Relaxed point defects in ZnAl4S7 (Pmn21)

Each is one defect in a periodic cell, named by the atoms that it adds and removes. Nearby atoms may have rearranged, and its site needn't be the most stable one. Unless it was free, the lattice is the bulk crystal's, which may come from another functional.

Zn in place of one Al atom (Al31S56Zn9, atomic moments summing to 0.6 μB), loosely relaxed in r2SCAN+rVV10:
96
Lattice="0 -12.7711 0 0 -6.3855 12.1588 -14.8857 0 0" pbc="T T T"
Zn -0.016 -11.198 0.026
Zn -14.883 -4.741 0.032
S -13.114 -8.557 1.976
S -9.385 -8.567 2.048
S -9.381 -2.079 2.048
S -11.187 -11.707 2.071
S -3.692 -11.726 2.08
S -5.483 -8.484 2.056
S -1.775 -8.506 2.109
S -11.195 -5.283 2.07
S -3.655 -5.342 2.082
S -13.095 -2.065 2.119
S -5.512 -2.102 2.056
S -1.822 -2.105 2.092
S -0.028 -11.773 2.199
S -14.862 -5.305 2.206
Al -11.271 -13.878 2.829
Al -3.626 -13.892 2.832
Al -13.052 -10.626 2.811
Al -1.864 -10.58 2.835
Al -3.603 -7.496 2.838
Al -1.841 -4.157 2.839
Al -12.987 -4.138 2.823
Zn -11.279 -7.483 2.86
Zn -7.468 -8.04 3.034
Zn -7.447 -1.614 3.067
S -11.122 -13.801 5.123
S -3.768 -13.82 5.125
S -5.625 -10.665 5.13
S -1.939 -10.667 5.094
S -12.952 -10.628 5.072
S -3.757 -7.437 5.127
S -12.934 -4.258 5.1
S -5.618 -4.283 5.133
S -1.923 -4.286 5.102
S -7.445 -13.832 5.241
S -9.247 -10.654 5.155
S -11.164 -7.447 5.193
S -7.445 -7.445 5.208
S -9.258 -4.28 5.153
Al -9.307 -14.992 5.878
Al -5.591 -14.998 5.873
Al -3.83 -11.657 5.871
Al -11.055 -11.635 5.863
Al -9.322 -8.58 5.864
Al -5.601 -8.604 5.86
Al -11.064 -5.293 5.871
Al -3.815 -5.269 5.869
Zn -14.88 -11.13 6.097
Zn -14.861 -4.734 6.113
S -9.382 -14.852 8.142
S -5.507 -14.872 8.138
S -9.373 -8.471 8.138
S -5.506 -8.482 8.128
S -13.076 -14.851 8.215
S -1.811 -14.866 8.178
S -11.218 -11.709 8.157
S -3.677 -11.719 8.164
S -13.073 -8.472 8.181
S -1.809 -8.484 8.176
S -11.202 -5.313 8.18
S -3.671 -5.334 8.164
S -14.881 -11.7 8.267
S -14.876 -5.308 8.29
Al -13.021 -16.915 8.924
Al -1.852 -16.923 8.91
Al -11.263 -13.865 8.933
Al -3.619 -13.884 8.908
Al -13.03 -10.531 8.913
Al -1.852 -10.542 8.907
Al -11.259 -7.482 8.902
Al -3.619 -7.499 8.903
Zn -7.44 -7.995 9.142
Zn -7.443 -14.388 9.153
S -12.96 -17.068 11.2
S -1.939 -17.057 11.178
S -9.265 -17.035 11.173
S -5.632 -17.048 11.213
S -11.104 -13.795 11.226
S -3.754 -13.818 11.204
S -12.956 -10.655 11.17
S -5.628 -10.669 11.221
S -1.935 -10.667 11.171
S -9.266 -10.648 11.179
S -11.124 -7.431 11.202
S -3.764 -7.435 11.2
S -7.43 -13.824 11.323
S -7.437 -7.437 11.318
Al -11.045 -18.044 11.932
Al -3.832 -18.045 11.941
Al -3.82 -11.654 11.946
Al -9.295 -8.604 11.941
Al -5.588 -8.609 11.949
Al -9.282 -14.991 11.977
Al -5.58 -14.991 11.953
Al -11.062 -11.62 11.977

Al in place of one Zn atom (Al33S56Zn7, charge +1), relaxed in r2SCAN+rVV10:
96
Lattice="0 -12.7711 0 0 -6.3855 12.1588 -14.8857 0 0" pbc="T T T"
Al 0.001 -11.032 0.025
Zn 0 -4.751 0.028
S -9.383 -8.499 2.049
S -5.503 -8.499 2.049
S -11.192 -11.738 2.097
S -3.693 -11.735 2.096
S 0 -11.666 2.119
S -13.068 -8.494 2.082
S -1.818 -8.493 2.083
S -11.209 -5.33 2.078
S -3.676 -5.328 2.08
S -13.079 -2.092 2.108
S -9.374 -2.112 2.054
S -5.51 -2.11 2.055
S -1.805 -2.09 2.108
S 0 -5.324 2.202
Al -11.258 -13.915 2.846
Al -3.626 -13.912 2.846
Al -11.256 -7.488 2.821
Al -3.63 -7.486 2.82
Al -13.032 -4.156 2.829
Al -1.853 -4.154 2.829
Al -12.971 -10.527 2.85
Al -1.915 -10.525 2.851
Zn -7.443 -8.006 3.053
Zn -7.442 -1.636 3.078
S -11.118 -13.834 5.135
S -3.767 -13.832 5.135
S -12.958 -10.711 5.09
S -9.26 -10.674 5.122
S -5.624 -10.67 5.122
S -1.925 -10.708 5.091
S -11.13 -7.443 5.116
S -3.755 -7.44 5.115
S -12.941 -4.276 5.095
S -9.249 -4.296 5.133
S -5.635 -4.295 5.134
S -1.943 -4.273 5.096
S -7.442 -13.836 5.247
S -7.443 -7.449 5.227
Al -9.292 -15.011 5.873
Al -5.593 -15.01 5.874
Al -11.047 -11.67 5.876
Al -3.837 -11.668 5.875
Al -9.297 -8.616 5.859
Al -5.586 -8.613 5.86
Al -11.055 -5.279 5.858
Al -3.828 -5.277 5.858
Zn 0.001 -11.183 6.123
Zn 0.001 -4.784 6.062
S -9.382 -14.882 8.137
S -5.501 -14.882 8.138
S -9.379 -8.481 8.125
S -5.504 -8.48 8.125
S -13.092 -14.856 8.209
S -1.793 -14.855 8.207
S -11.207 -11.72 8.167
S -3.678 -11.719 8.165
S -13.074 -8.485 8.171
S -1.811 -8.487 8.17
S -11.208 -5.334 8.165
S -3.675 -5.331 8.165
S 0.001 -5.346 8.249
S 0.001 -11.713 8.296
Al -13.041 -16.933 8.838
Al -1.842 -16.931 8.839
Al -11.259 -13.882 8.911
Al -3.625 -13.88 8.91
Al -13.029 -10.54 8.916
Al -1.856 -10.54 8.917
Al -11.266 -7.507 8.901
Al -3.617 -7.504 8.9
Zn -7.442 -14.377 9.127
Zn -7.442 -7.997 9.132
S -12.983 -17.099 11.167
S -1.9 -17.092 11.168
S -9.292 -17.04 11.179
S -5.59 -17.037 11.178
S -11.129 -13.819 11.207
S -3.754 -13.816 11.206
S -12.949 -10.657 11.18
S -9.255 -10.672 11.203
S -5.628 -10.668 11.202
S -1.936 -10.653 11.181
S -11.126 -7.44 11.205
S -3.755 -7.438 11.204
S -7.442 -13.834 11.307
S -7.442 -7.444 11.311
Al -9.301 -14.986 11.945
Al -5.582 -14.984 11.945
Al -11.062 -11.65 11.942
Al -3.823 -11.647 11.943
Al -9.29 -8.621 11.947
Al -5.592 -8.618 11.948
Al -11.023 -18.077 11.98
Al -3.86 -18.075 11.979

Al in place of one Zn atom (Al33S56Zn7, charge -1), relaxed in r2SCAN+rVV10:
96
Lattice="0 -12.7711 0 0 -6.3855 12.1588 -14.8857 0 0" pbc="T T T"
Al -14.884 -9.148 0.259
S 0.001 -11.158 1.745
S -11.221 -11.703 2.084
S -3.663 -11.703 2.083
S -9.37 -8.486 2.064
S -5.515 -8.487 2.065
S 0 -5.414 2.142
S -11.169 -5.271 2.068
S -3.716 -5.271 2.068
S -13.096 -2.091 2.065
S -9.385 -2.065 2.053
S -5.499 -2.065 2.054
S -1.789 -2.091 2.065
S -13.015 -8.428 2.181
S -1.87 -8.428 2.181
Al -13.105 -4.189 2.731
Al -1.781 -4.189 2.731
Al -11.304 -13.883 2.815
Al -3.581 -13.883 2.815
Al -13.018 -10.53 2.829
Al -1.867 -10.529 2.828
Al -11.188 -7.394 2.835
Al -3.697 -7.394 2.835
Zn -7.442 -14.351 3.043
Zn -7.442 -8.014 3.084
S -12.953 -4.257 5.032
S -1.932 -4.255 5.032
S -11.114 -13.808 5.113
S -3.771 -13.807 5.113
S -12.968 -10.698 5.074
S -1.918 -10.696 5.073
S -11.127 -7.405 5.128
S -3.758 -7.404 5.128
S -7.443 -13.832 5.23
S -9.272 -10.645 5.157
S -5.613 -10.644 5.157
S -7.443 -7.435 5.248
S -9.265 -4.287 5.168
S -5.621 -4.286 5.167
Al -9.302 -14.992 5.868
Al -5.583 -14.992 5.868
Al -11.072 -11.655 5.884
Al -3.813 -11.654 5.883
Al -9.311 -8.585 5.884
Al -5.575 -8.584 5.885
Al -11.107 -5.233 5.881
Al -3.778 -5.232 5.88
Zn -0.001 -11.132 6.123
Zn 0 -4.708 6.066
S -9.373 -14.889 8.135
S -5.512 -14.891 8.135
S -9.383 -8.432 8.14
S -5.502 -8.433 8.14
S -13.059 -14.867 8.154
S -1.827 -14.867 8.152
S 0 -11.788 8.236
S -11.207 -11.74 8.173
S -3.679 -11.741 8.173
S -11.273 -5.352 8.174
S -3.612 -5.353 8.172
S -0.001 -5.285 8.234
S -13.081 -8.6 8.3
S -1.804 -8.6 8.298
Al -11.261 -13.9 8.913
Al -3.625 -13.9 8.913
Al -11.305 -7.514 8.941
Al -3.579 -7.514 8.941
Al -13.062 -16.898 8.967
Al -1.825 -16.898 8.967
Al -13.061 -10.67 9.042
Al -1.825 -10.67 9.042
Zn -7.442 -14.402 9.148
Zn -7.442 -7.962 9.146
S -13.1 -17.013 11.207
S -1.786 -17.008 11.207
S -11.077 -13.852 11.205
S -3.807 -13.851 11.205
S -13.204 -11.13 11.238
S -1.681 -11.128 11.238
S -9.384 -10.605 11.157
S -5.502 -10.604 11.156
S -11.157 -7.371 11.219
S -3.727 -7.369 11.219
S -9.272 -17.076 11.26
S -5.613 -17.076 11.262
S -7.442 -13.822 11.32
S -7.442 -7.453 11.327
Al -11.176 -17.942 11.931
Al -3.708 -17.941 11.93
Al -9.277 -15.011 11.95
Al -5.607 -15.011 11.95
Zn 0.001 -12.926 11.92
Al -11.15 -11.664 11.914
Al -3.735 -11.663 11.913
Al -9.342 -8.565 11.947
Al -5.542 -8.565 11.947

Al in place of one Zn atom (Al33S56Zn7, charge -3), relaxed in r2SCAN+rVV10:
96
Lattice="0 -12.7711 0 0 -6.3855 12.1588 -14.8857 0 0" pbc="T T T"
Zn -0.001 -4.665 0.035
S -11.195 -11.716 2.06
S -3.69 -11.715 2.064
S -0.002 -11.7 2.129
S -13.015 -8.477 2.078
S -1.869 -8.475 2.076
S -9.234 -8.299 2.092
S -5.653 -8.299 2.092
S -11.219 -5.302 2.085
S -3.665 -5.3 2.087
S -13.054 -2.062 2.143
S -1.829 -2.061 2.144
S -9.239 -2.036 2.122
S -5.647 -2.039 2.124
S -0.001 -5.275 2.197
Al -13.061 -10.574 2.738
Al -1.824 -10.571 2.74
Al -11.144 -13.917 2.767
Al -3.741 -13.917 2.766
Al -11.206 -7.495 2.794
Al -3.679 -7.495 2.791
Zn -7.443 -6.859 2.756
Al -13.022 -4.119 2.833
Al -1.862 -4.117 2.835
Zn -7.443 -4.553 3.303
S -12.954 -10.642 5.04
S -1.933 -10.636 5.043
S -11.143 -13.806 5.108
S -3.741 -13.801 5.106
S -9.278 -10.636 5.101
S -5.607 -10.633 5.102
S -11.093 -7.389 5.104
S -3.792 -7.386 5.101
S -12.944 -4.269 5.102
S -1.941 -4.268 5.103
S -7.442 -13.737 5.18
S -7.442 -7.408 5.219
S -9.238 -4.195 5.211
S -5.647 -4.193 5.208
Al -9.215 -14.824 5.827
Al -5.668 -14.821 5.827
Al -11.074 -11.641 5.811
Al -3.811 -11.637 5.813
Al -9.248 -8.576 5.819
Al -5.636 -8.573 5.82
Al -11.054 -5.254 5.875
Al -3.831 -5.253 5.877
Zn -0.001 -11.13 6.039
Zn 0.001 -4.711 6.138
S -9.385 -14.859 8.117
S -5.5 -14.858 8.117
S -11.233 -11.728 8.124
S -3.652 -11.724 8.127
S -9.372 -8.502 8.104
S -5.513 -8.501 8.106
S -13.064 -14.906 8.247
S -1.82 -14.902 8.248
S 0 -11.677 8.233
S -13.042 -8.472 8.168
S -1.841 -8.47 8.169
S -11.211 -5.339 8.164
S -3.673 -5.335 8.166
S 0 -5.314 8.283
Al -11.254 -13.882 8.913
Al -3.631 -13.88 8.912
Al -13.025 -10.531 8.888
Al -1.859 -10.528 8.89
Al -11.225 -7.506 8.922
Al -3.66 -7.503 8.92
Al -13.025 -16.958 9.028
Al -1.858 -16.955 9.028
Zn -7.443 -14.373 9.113
Zn -7.443 -8.05 9.16
S -13.097 -17.187 11.244
S -1.79 -17.185 11.245
S -9.302 -16.971 11.241
S -5.581 -16.967 11.241
S -11.113 -13.771 11.205
S -3.771 -13.768 11.204
S -12.95 -10.646 11.156
S -9.271 -10.614 11.217
S -5.613 -10.61 11.219
S -1.937 -10.641 11.158
S -11.065 -7.4 11.198
S -3.82 -7.398 11.196
S -7.444 -13.796 11.279
S -7.443 -7.45 11.302
Al -0.005 -6.33 11.818
Al -11.121 -17.988 11.924
Al -3.766 -17.988 11.927
Al -9.292 -14.927 12.013
Al -5.593 -14.924 12.013
Al -11.052 -11.613 11.952
Al -3.834 -11.611 11.954
Al -9.281 -8.581 12.085
Al -5.604 -8.577 12.086

Al in place of one Zn atom (Al33S56Zn7, charge -2, atomic moments summing to 0.4 μB), relaxed in r2SCAN+rVV10:
96
Lattice="0 -12.7711 0 0 -6.3855 12.1588 -14.8857 0 0" pbc="T T T"
Zn 0 -4.671 0.052
S -9.383 -8.469 2.041
S -5.501 -8.472 2.041
S -11.202 -11.755 2.078
S -3.681 -11.756 2.078
S 0.001 -11.732 2.055
S -13.051 -8.533 2.087
S -1.833 -8.534 2.085
S -11.241 -5.351 2.095
S -3.643 -5.352 2.095
S -13.058 -2.154 2.102
S -1.826 -2.156 2.1
S -9.376 -2.109 2.052
S -5.508 -2.112 2.053
S 0.001 -5.299 2.191
Al -11.284 -13.914 2.829
Al -3.6 -13.916 2.828
Al -13.054 -10.597 2.814
Al -1.83 -10.598 2.814
Al -11.288 -7.506 2.844
Al -3.596 -7.507 2.843
Zn -7.442 -8.003 3.04
Al -13.049 -4.178 2.99
Al -1.836 -4.179 2.99
Zn -7.442 -1.636 3.064
S -11.126 -13.842 5.119
S -3.758 -13.842 5.118
S -13.101 -10.806 5.066
S -1.784 -10.804 5.066
S -9.315 -10.667 5.126
S -5.569 -10.668 5.126
S -11.12 -7.42 5.12
S -3.763 -7.421 5.119
S -7.441 -13.839 5.235
S -7.441 -7.477 5.22
S -13.096 -4.368 5.182
S -1.789 -4.365 5.183
S -9.264 -4.308 5.189
S -5.62 -4.308 5.19
Zn 0 -12.251 5.704
Al -11.157 -11.646 5.802
Al -3.727 -11.646 5.801
Al -11.179 -5.204 5.827
Al -3.705 -5.205 5.827
Al -9.304 -15.01 5.855
Al -5.58 -15.011 5.855
Al -9.322 -8.605 5.855
Al -5.561 -8.606 5.855
Zn -0.002 -14.421 6.584
S -9.396 -14.852 8.125
S -5.489 -14.854 8.125
S -11.257 -11.738 8.117
S -3.626 -11.739 8.116
S -13.043 -8.49 8.12
S -9.375 -8.497 8.125
S -5.509 -8.501 8.125
S -1.841 -8.492 8.119
S -11.199 -5.329 8.172
S -3.685 -5.331 8.172
S -13.102 -14.966 8.282
S -1.782 -14.967 8.282
S 0.001 -11.686 8.259
S -14.884 -5.476 8.382
Al -13.113 -17.1 8.943
Al -1.771 -17.102 8.943
Al -11.283 -13.861 8.894
Al -3.601 -13.862 8.893
Al -13.086 -10.539 8.87
Al -1.798 -10.54 8.87
Al -11.269 -7.491 8.877
Al -3.615 -7.494 8.876
Zn -7.442 -14.382 9.115
Zn -7.442 -8.002 9.119
S -9.304 -17.041 11.209
S -5.579 -17.041 11.207
S -11.134 -13.799 11.186
S -3.75 -13.8 11.186
S -9.276 -10.68 11.231
S -5.608 -10.68 11.231
S -12.951 -10.627 11.152
S -1.933 -10.627 11.152
S -11.117 -7.433 11.183
S -3.766 -7.434 11.182
S -13.041 -17.087 11.252
S -1.843 -17.088 11.252
S -7.442 -13.847 11.294
S -7.442 -7.465 11.304
Al 0.001 -18.403 11.85
Al -11.106 -18.044 11.945
Al -3.778 -18.046 11.945
Al -9.318 -14.984 11.941
Al -5.566 -14.985 11.941
Al -9.308 -8.616 11.945
Al -5.575 -8.616 11.945
Al -11.109 -11.631 11.97
Al -3.775 -11.631 11.969

Al in place of one Zn atom (Al33S56Zn7, atomic moments summing to 0.4 μB), loosely relaxed in r2SCAN+rVV10:
96
Lattice="0 -12.7711 0 0 -6.3855 12.1588 -14.8857 0 0" pbc="T T T"
Zn 0.001 -4.765 0.012
Al -0.002 -9.864 0.224
S -14.883 -11.505 1.929
S -9.376 -8.5 2.049
S -11.181 -11.732 2.097
S -3.703 -11.737 2.096
S -13.059 -8.527 2.098
S -5.507 -8.505 2.05
S -1.829 -8.532 2.095
S -11.216 -5.34 2.073
S -3.668 -5.342 2.074
S -13.079 -2.089 2.104
S -9.374 -2.125 2.051
S -5.509 -2.13 2.053
S -1.804 -2.093 2.104
S -14.884 -5.325 2.189
Al -11.255 -13.901 2.826
Al -3.628 -13.905 2.827
Al -13.013 -10.595 2.843
Al -1.87 -10.6 2.843
Al -11.246 -7.493 2.819
Al -3.639 -7.495 2.821
Al -1.851 -4.153 2.828
Al -13.033 -4.15 2.826
Zn -7.441 -8.016 3.063
Zn -7.442 -1.64 3.066
S -11.11 -13.842 5.125
S -3.771 -13.844 5.127
S -12.96 -10.725 5.091
S -9.259 -10.682 5.137
S -5.624 -10.686 5.137
S -1.924 -10.724 5.091
S -3.751 -7.452 5.115
S -11.132 -7.448 5.113
S -12.942 -4.278 5.086
S -9.256 -4.313 5.145
S -5.625 -4.315 5.147
S -1.94 -4.28 5.087
S -7.44 -13.855 5.241
S -7.441 -7.466 5.235
Al -9.293 -15.025 5.871
Al -5.588 -15.026 5.873
Al -11.052 -11.683 5.876
Al -3.83 -11.685 5.876
Al -9.305 -8.623 5.867
Al -5.579 -8.626 5.867
Al -11.072 -5.283 5.875
Al -3.809 -5.287 5.875
Zn 0.001 -11.193 6.123
Zn -14.883 -4.749 6.087
S -9.381 -14.887 8.136
S -5.5 -14.893 8.138
S -9.381 -8.48 8.127
S -5.502 -8.486 8.128
S -13.084 -14.891 8.225
S -1.794 -14.897 8.237
S -11.205 -11.74 8.167
S -3.674 -11.747 8.168
S -13.062 -8.505 8.156
S -1.819 -8.509 8.157
S -14.88 -5.339 8.234
S -11.217 -5.341 8.17
S -3.662 -5.348 8.168
S -14.883 -11.725 8.299
Al -13.047 -16.955 8.946
Al -1.832 -16.964 8.949
Al -11.269 -13.904 8.917
Al -3.613 -13.91 8.92
Al -13.024 -10.551 8.911
Al -1.857 -10.554 8.913
Al -11.273 -7.504 8.913
Al -3.609 -7.51 8.915
Zn -7.441 -14.403 9.134
Zn -7.441 -7.996 9.126
S -13.089 -17.308 11.174
S -1.779 -17.339 11.173
S -9.289 -17.065 11.216
S -5.585 -17.066 11.211
S -11.131 -13.835 11.213
S -3.749 -13.838 11.216
S -12.943 -10.665 11.175
S -9.25 -10.684 11.208
S -5.634 -10.688 11.209
S -1.941 -10.665 11.177
S -3.777 -7.452 11.204
S -11.108 -7.446 11.202
S -7.439 -13.85 11.31
S -7.441 -7.457 11.307
Al -11.104 -18.04 11.949
Al -3.774 -18.045 11.949
Al -9.3 -15.009 11.941
Al -5.581 -15.011 11.942
Al -11.058 -11.663 11.937
Al -3.825 -11.665 11.938
Al -9.294 -8.622 11.939
Al -5.591 -8.627 11.941

Zn in place of one S atom (Al32S55Zn9, charge -4), loosely relaxed in r2SCAN+rVV10:
96
Lattice="0 -12.7711 0 0 -6.3855 12.1588 -14.8857 0 0" pbc="T T T"
Zn -14.494 -10.089 0.375
Zn -13.54 -7.907 0.669
S -11.191 -11.678 2.018
S -9.569 -8.434 2.002
S -3.626 -11.694 2.13
S -5.589 -8.403 2.087
S -3.662 -5.311 2.117
S -11.141 -5.236 2.141
S -9.372 -2.066 2.065
S -5.493 -2.052 2.078
S -1.809 -2.076 2.107
S -13.108 -2.024 2.097
S -1.856 -8.487 2.183
S -14.805 -11.591 2.286
S -14.848 -5.311 2.286
Al -11.839 -7.683 2.495
Al -13.022 -4.124 2.749
Al -11.306 -13.799 2.769
Al -12.964 -10.152 2.763
Al -1.757 -4.161 2.805
Al -3.581 -13.857 2.851
Al -1.755 -10.569 2.914
Al -3.655 -7.464 2.856
Zn -7.632 -8.001 2.993
Zn -7.45 -14.361 3.057
S -11.212 -7.407 4.995
S -11.099 -13.789 5.087
S -13.017 -10.754 5.123
S -1.963 -4.218 5.096
S -12.888 -4.143 5.071
S -7.437 -13.828 5.241
S -3.775 -13.784 5.153
S -9.304 -10.656 5.175
S -5.623 -10.656 5.213
S -1.918 -10.666 5.195
S -7.514 -7.463 5.186
S -3.809 -7.403 5.154
S -9.225 -4.285 5.161
S -5.626 -4.276 5.215
Al -9.321 -14.99 5.835
Al -9.446 -8.563 5.793
Al -11.083 -5.304 5.78
Al -5.582 -14.973 5.892
Al -11.136 -11.631 5.887
Al -3.797 -11.623 5.941
Al -5.647 -8.571 5.871
Al -3.786 -5.237 5.917
Zn -14.843 -4.66 6.004
Zn -14.861 -11.256 6.227
S -9.382 -14.856 8.1
S -9.402 -8.491 8.082
S -5.541 -8.406 8.133
S -11.183 -5.388 8.09
S -0.008 -5.32 8.14
S -5.512 -14.851 8.157
S -1.838 -14.908 8.214
S -11.223 -11.744 8.187
S -3.657 -11.74 8.233
S -1.841 -8.56 8.234
S -13.07 -8.533 8.189
S -3.628 -5.347 8.207
S -13.066 -14.968 8.296
S -14.872 -11.749 8.43
Al -13.002 -17.069 8.942
Al -11.275 -13.896 8.92
Al -11.285 -7.517 8.911
Al -3.605 -7.508 8.948
Al -1.783 -16.957 9.011
Al -3.609 -13.899 8.968
Zn -7.469 -14.421 9.15
Al -1.833 -10.584 9.099
Al -13.002 -10.55 9.061
Zn -7.503 -8.027 9.145
S -13.11 -17.828 11.012
S -9.328 -17.046 11.141
S -1.718 -17.197 11.228
S -11.097 -13.787 11.178
S -3.765 -13.826 11.249
S -10.973 -7.527 11.177
S -3.735 -7.413 11.23
S -5.538 -17.067 11.293
S -7.447 -13.889 11.319
S -9.185 -10.767 11.291
S -1.787 -10.776 11.31
S -5.567 -10.668 11.264
S -12.971 -10.622 11.269
S -7.402 -7.488 11.322
Zn -14.755 -12.569 11.641
Al -11.094 -18.123 11.912
Al -3.653 -17.984 11.976
Al -9.343 -15.019 11.958
Al -5.577 -15 11.989
Al -11.117 -11.587 12.027
Al -3.715 -11.624 11.967
Al -9.226 -8.705 11.971
Al -5.53 -8.604 11.969

Zn in place of one S atom (Al32S55Zn9, charge -2), relaxed in r2SCAN+rVV10:
96
Lattice="0 -12.7711 0 0 -6.3855 12.1588 -14.8857 0 0" pbc="T T T"
Zn -14.415 -6.316 0.075
Zn -14.802 -10.098 0.383
Zn -13.49 -8.231 1.293
S -11.308 -11.591 2.02
S -9.48 -8.341 2.021
S -1.891 -2.139 2.043
S -13.12 -1.986 2.043
S -9.402 -1.919 2.021
S -3.783 -11.733 2.127
S -5.55 -8.499 2.083
S -3.665 -5.377 2.109
S -11.141 -5.132 2.072
S -5.54 -2.159 2.082
S -0.164 -11.829 2.192
S -1.847 -8.559 2.2
S -14.844 -5.299 2.341
Al -13.279 -10.456 2.57
Al -11.527 -7.361 2.623
Al -3.65 -13.907 2.834
Al -11.34 -13.748 2.77
Al -1.824 -4.18 2.819
Al -13.047 -4.044 2.775
Al -1.906 -10.656 2.9
Al -3.653 -7.516 2.87
Zn -7.521 -7.973 3.023
Zn -7.463 -14.341 3.054
S -13.007 -10.503 4.923
S -11.181 -7.336 5.006
S -3.787 -13.813 5.138
S -11.141 -13.705 5.071
S -9.308 -10.586 5.105
S -9.272 -4.202 5.111
S -1.979 -4.222 5.1
S -12.921 -4.089 5.077
S -7.44 -13.803 5.235
S -5.651 -10.679 5.215
S -1.996 -10.625 5.166
S -7.456 -7.42 5.204
S -3.778 -7.429 5.163
S -5.638 -4.299 5.201
Al -9.339 -14.916 5.835
Al -11.161 -11.525 5.785
Al -9.377 -8.512 5.789
Al -11.099 -5.206 5.801
Al -5.6 -14.997 5.884
Al -3.833 -11.662 5.948
Al -5.615 -8.598 5.88
Al -3.804 -5.259 5.917
Zn -14.872 -4.63 6.04
Zn -14.859 -11.017 6.067
S -5.522 -14.904 8.149
S -9.391 -14.829 8.104
S -11.231 -11.69 8.099
S -5.502 -8.472 8.138
S -9.384 -8.414 8.066
S -11.206 -5.328 8.099
S -13.079 -14.87 8.231
S -1.829 -14.921 8.205
S -3.657 -11.783 8.232
S -14.834 -11.731 8.187
S -13.065 -8.521 8.22
S -3.614 -5.395 8.205
S -14.873 -5.308 8.176
S -1.796 -8.632 8.38
Al -13.023 -16.955 8.909
Al -11.277 -13.84 8.886
Al -11.277 -7.475 8.889
Al -1.803 -16.965 8.99
Al -3.624 -13.945 8.958
Al -13.037 -10.578 8.995
Al -3.589 -7.556 8.974
Zn -7.458 -14.407 9.146
Al -1.785 -10.718 9.095
Zn -7.454 -8 9.111
S -13.075 -17.419 11.076
S -1.796 -17.173 11.228
S -9.254 -17.035 11.222
S -3.778 -13.92 11.242
S -11.059 -13.769 11.174
S -13.069 -10.849 11.225
S -5.409 -10.681 11.193
S -9.221 -10.646 11.207
S -11.053 -7.427 11.168
S -5.609 -17.103 11.262
S -7.421 -13.839 11.316
S -1.576 -11.241 11.268
S -7.377 -7.492 11.297
S -3.733 -7.424 11.253
Al -11.1 -18.013 11.893
Al -11.082 -11.565 11.929
Al -9.264 -8.589 11.932
Al -3.743 -18.011 11.977
Al -9.29 -14.977 11.953
Al -5.603 -15.043 11.972
Al -3.632 -11.733 11.961
Al -5.519 -8.643 11.969

Zn in place of one S atom (Al32S55Zn9), loosely relaxed in r2SCAN+rVV10:
96
Lattice="0 -12.7711 0 0 -6.3855 12.1588 -14.8857 0 0" pbc="T T T"
Zn -0.016 -4.86 0.007
Zn -14.784 -10.283 0.098
Zn -13.926 -8.018 0.821
S -9.381 -8.526 2.027
S -13.012 -2.187 2.044
S -11.168 -11.729 2.064
S -3.554 -11.655 2.094
S -5.523 -8.45 2.063
S -11.47 -5.699 2.063
S -3.744 -5.26 2.089
S -9.367 -2.13 2.084
S -5.478 -1.985 2.055
S -1.766 -2.049 2.124
S -14.704 -11.299 2.164
S -1.839 -8.36 2.193
S -0.068 -5.32 2.217
Al -11.266 -13.892 2.823
Al -3.57 -13.818 2.841
Al -13.048 -4.219 2.839
Al -1.912 -4.107 2.837
Al -1.782 -10.439 2.887
Al -12.793 -10.259 2.877
Al -11.429 -7.904 2.858
Al -3.69 -7.405 2.869
Zn -7.433 -14.349 3.06
Zn -7.475 -8.023 3.079
S -11.141 -13.839 5.123
S -3.769 -13.782 5.13
S -12.919 -10.662 5.137
S -9.253 -10.703 5.128
S -5.623 -10.642 5.142
S -1.914 -10.638 5.132
S -11.147 -7.505 5.137
S -12.971 -4.321 5.09
S -9.297 -4.31 5.061
S -1.978 -4.248 5.095
S -7.466 -13.833 5.246
S -3.797 -7.391 5.155
S -5.652 -4.259 5.154
S -7.481 -7.457 5.251
Al -9.315 -15.037 5.842
Al -11.073 -5.327 5.823
Al -5.592 -14.968 5.871
Al -11.05 -11.684 5.888
Al -3.819 -11.623 5.882
Al -9.316 -8.656 5.886
Al -5.607 -8.589 5.89
Al -3.85 -5.232 5.909
Zn -14.863 -11.151 6.119
Zn -0.042 -4.76 6.082
S -9.381 -14.931 8.114
S -5.496 -14.853 8.135
S -5.502 -8.444 8.148
S -11.185 -5.399 8.116
S -13.092 -14.93 8.212
S -1.811 -14.842 8.153
S -11.202 -11.782 8.184
S -3.685 -11.698 8.175
S -9.376 -8.565 8.153
S -13.08 -8.526 8.23
S -1.815 -8.479 8.176
S -3.674 -5.302 8.194
S -0.024 -5.334 8.238
S -0.009 -11.726 8.291
Al -13.01 -17.011 8.882
Al -1.833 -16.892 8.919
Al -11.27 -13.958 8.898
Al -3.608 -13.866 8.912
Al -13.023 -10.592 8.925
Al -1.854 -10.533 8.916
Al -11.255 -7.548 8.919
Al -3.602 -7.47 8.923
Zn -7.45 -14.413 9.124
Zn -7.449 -8.025 9.157
S -12.986 -17.449 11.077
S -9.221 -17.12 11.174
S -1.885 -16.98 11.168
S -11.122 -13.942 11.203
S -3.763 -13.797 11.212
S -12.952 -10.775 11.187
S -1.933 -10.661 11.185
S -5.624 -10.623 11.216
S -11.067 -7.516 11.208
S -3.727 -7.392 11.215
S -5.602 -17.065 11.269
S -7.444 -13.86 11.301
S -9.254 -10.787 11.337
S -7.454 -7.482 11.331
Al -11.015 -18.112 11.93
Al -9.258 -15.08 11.936
Al -3.835 -11.632 11.944
Al -3.74 -17.984 11.96
Al -5.575 -14.994 11.953
Al -11.086 -11.78 11.978
Al -9.277 -8.694 11.982
Al -5.553 -8.565 11.954
